Relaxed crystal structures

TcGe (P213), relaxed in r2SCAN:
{"group": "P2_13", "cell": {"a": 4.877}, "sites": [["Tc", "4a", 0.1168, 0.1168, 0.1168], ["Ge", "4a", 0.4063, 0.4063, 0.4063]]}

ThGe (P63/mmc), relaxed in r2SCAN:
{"group": "P6_3/mmc", "cell": {"a": 4.257, "c": 7.427}, "sites": [["Th", "2a", 0, 0, 0], ["Ge", "2c", "1/3", "2/3", 0.25]]}

ThGe (P63/mmc), relaxed in r2SCAN:
{"group": "P6_3/mmc", "cell": {"a": 4.416, "c": 6.611}, "sites": [["Ge", "2a", 0, 0, 0], ["Th", "2c", "1/3", "2/3", 0.25]]}

ThGe (P63/mmc), relaxed in r2SCAN:
{"group": "P6_3/mmc", "cell": {"a": 4.33, "c": 13.859}, "sites": [["Th", "2a", 0, 0, 0], ["Th", "2d", "1/3", "2/3", 0.75], ["Ge", "4f", "1/3", "2/3", 0.1244]]}

ZrGe (Fm-3m), relaxed in PBEsol:
{"group": "Fm-3m", "cell": {"a": 5.412}, "sites": [["Zr", "4a", 0, 0, 0], ["Ge", "4b", 0.5, 0.5, 0.5]]}

ThGe (P63/mmc), relaxed in r2SCAN:
{"group": "P6_3/mmc", "cell": {"a": 4.3, "c": 63.964}, "sites": [["Th", "2a", 0, 0, 0], ["Ge", "4f", "1/3", "2/3", 0.0275], ["Th", "4f", "2/3", "1/3", 0.055], ["Ge", "4e", 0, 0, 0.0826], ["Th", "4f", "1/3", "2/3", 0.11], ["Ge", "4f", "2/3", "1/3", 0.1378], ["Th", "4e", 0, 0, 0.165], ["Ge", "4f", "1/3", "2/3", 0.1931], ["Th", "4f", "2/3", "1/3", 0.2203], ["Ge", "2b", 0, 0, 0.25]]}
